Relaxed surfaces of Tl2SiF6 (Fm-3m)

Miller indices refer to the conventional cell with roughly a = 8.6 Å. A slab's termination, or an adsorbate's site, needn't be the most stable one. Unless it was free, the lattice is the bulk crystal's, which may come from another functional.

A (111) slab (18 F, 3 Si and 6 Tl atoms), relaxed in r2SCAN:
27
Lattice="5.969 0 0 -2.9845 5.1693 0 0 0 26.5842" pbc="T T F"
Tl 2.985 1.723 7.324
F 0 1.398 7.435
F -1.774 4.47 7.435
F 1.774 4.47 7.435
Si 0 0 8.377
F 1.204 0.695 9.382
F 4.765 0.695 9.382
F 2.985 3.78 9.382
Tl 0 3.446 9.629
Tl 0 0 12.058
F -1.202 2.753 12.311
F 1.202 2.753 12.311
F 0 4.834 12.311
Si 0 3.446 13.292
F 0 2.059 14.273
F -1.202 4.14 14.273
F 1.202 4.14 14.273
Tl 2.985 1.723 14.526
Tl 0 3.446 16.956
F 1.781 1.028 17.202
F 4.188 1.028 17.202
F 2.985 3.113 17.202
Si 2.985 1.723 18.207
F 2.985 0.325 19.149
F 1.774 2.422 19.149
F 4.195 2.422 19.149
Tl 0 0 19.26

A (221) slab (48 F, 8 Si and 16 Tl atoms), relaxed in r2SCAN:
72
Lattice="5.969 0 0 0 17.9071 0 0 0 26.5139" pbc="T T F"
F 1.224 1.835 7.368
F 4.745 1.835 7.368
Tl 2.985 4.1 7.787
F 0 3.813 8.007
Si 0 2.18 8.458
F 1.774 6.62 8.715
F 4.195 6.62 8.715
Tl 2.985 0.298 8.976
F 0 0.582 9.027
Tl 0 8.924 9.148
F 2.985 8.638 9.269
F 1.21 2.551 9.642
F 4.759 2.551 9.642
Si 2.985 7.042 9.813
F 1.211 11.509 9.977
F 4.758 11.509 9.977
F 2.985 5.439 10.409
F 0 13.532 10.516
Tl 2.985 13.785 10.453
Tl 0 5.054 10.59
F 1.782 7.449 10.963
F 4.187 7.449 10.963
Si 0 11.94 11.069
F 1.782 16.5 11.231
F 4.187 16.5 11.231
F 0 10.339 11.678
F 2.985 0.585 11.835
Tl 0 1.052 11.863
Tl 2.985 9.954 11.905
F 1.204 12.354 12.218
F 4.765 12.354 12.218
Si 2.985 16.873 12.363
F 2.985 15.247 12.889
F 1.195 3.647 13.001
F 4.774 3.647 13.001
Tl 0 14.925 13.17
Tl 2.985 5.966 13.344
F 1.789 17.244 13.513
F 4.18 17.244 13.513
F 0 5.644 13.625
Si 0 4.018 14.15
F 1.781 8.538 14.296
F 4.188 8.538 14.296
Tl 0 10.938 14.609
Tl 2.985 1.933 14.651
F 0 2.399 14.679
F 2.985 10.552 14.836
F 1.202 4.392 15.283
F 4.767 4.392 15.283
Si 2.985 8.951 15.444
F 1.203 13.443 15.551
F 4.766 13.443 15.551
Tl 2.985 15.838 15.924
F 2.985 7.359 15.997
Tl 0 7.106 16.061
F 0 15.453 16.104
F 1.773 9.382 16.536
F 4.196 9.382 16.536
Si 0 13.85 16.701
F 1.774 0.434 16.872
F 4.195 0.434 16.872
F 0 12.253 17.245
Tl 2.985 11.968 17.366
F 2.985 2.403 17.487
Tl 0 2.687 17.538
F 1.211 14.271 17.799
F 4.758 14.271 17.799
Si 2.985 0.805 18.056
F 2.985 17.078 18.506
Tl 0 16.792 18.727
F 1.761 1.15 19.146
F 4.209 1.15 19.146

A (331) slab (36 F, 6 Si and 12 Tl atoms), relaxed in r2SCAN:
54
Lattice="5.969 0 0 2.9845 13.0092 0 0 0 26.4218" pbc="T T F"
F 4.209 12.922 7.371
F 7.729 12.922 7.371
Tl 2.985 2.127 7.988
F 5.969 1.819 8.202
Si 5.969 0.15 8.49
Tl 5.969 11.244 8.835
F 2.985 11.513 8.899
F 1.773 4.532 9.179
F 4.196 4.532 9.179
F 1.211 0.403 9.704
F 4.758 0.403 9.704
F 2.985 6.482 9.937
Tl 5.969 6.726 9.864
Si 2.985 4.838 10.316
F 2.985 3.183 10.742
Tl 5.969 2.768 10.909
F 4.767 9.322 10.92
F 7.171 9.322 10.92
F 1.781 5.126 11.5
F 4.188 5.126 11.5
F 5.969 11.244 11.718
Tl 2.985 11.681 11.772
Si 5.969 9.581 12.083
F 5.969 7.911 12.444
Tl 2.985 7.556 12.702
F 1.195 1.119 13.157
F 4.774 1.119 13.157
F 4.774 9.836 13.264
F 7.164 9.836 13.264
Tl 2.985 3.4 13.72
F 5.969 3.044 13.978
Si 5.969 1.374 14.339
Tl 5.969 12.283 14.649
F 2.985 12.72 14.704
F 1.781 5.83 14.922
F 4.188 5.83 14.922
F 1.202 1.633 15.502
F 4.767 1.633 15.502
Tl 5.969 8.187 15.513
F 2.985 7.772 15.68
Si 2.985 6.117 16.105
F 2.985 4.474 16.485
Tl 5.969 4.229 16.558
F 4.758 10.552 16.718
F 7.18 10.552 16.718
F 1.773 6.423 17.242
F 4.196 6.423 17.242
F 5.969 12.452 17.522
Tl 2.985 12.72 17.587
Si 5.969 10.805 17.932
F 5.969 9.136 18.22
Tl 2.985 8.828 18.433
F 4.745 11.042 19.051
F 7.193 11.042 19.051

A (110) slab (24 F, 4 Si and 8 Tl atoms), relaxed in r2SCAN:
36
Lattice="5.969 0 0 0 8.4415 0 0 0 25.7564" pbc="T T F"
F 1.225 0 7.362
F 4.744 0 7.362
Si 0 0 8.507
Tl 2.985 1.967 8.456
Tl 2.985 6.475 8.456
F 0 1.693 8.567
F 0 6.748 8.567
F 1.212 0 9.745
F 4.757 0 9.745
F 1.782 4.221 10.097
F 4.187 4.221 10.097
F 2.985 2.517 11.284
Si 2.985 4.221 11.292
F 2.985 5.925 11.284
Tl 0 2.109 11.422
Tl 0 6.332 11.422
F 1.79 4.221 12.498
F 4.179 4.221 12.498
F 1.195 0 13.259
F 4.774 0 13.259
Tl 2.985 2.111 14.335
Tl 2.985 6.33 14.335
Si 0 0 14.465
F 0 1.704 14.472
F 0 6.737 14.472
F 1.203 0 15.66
F 4.766 0 15.66
F 1.773 4.221 16.011
F 4.196 4.221 16.011
F 2.985 2.527 17.189
Si 2.985 4.221 17.249
F 2.985 5.914 17.189
Tl 0 2.254 17.3
Tl 0 6.188 17.3
F 1.759 4.221 18.394
F 4.21 4.221 18.394
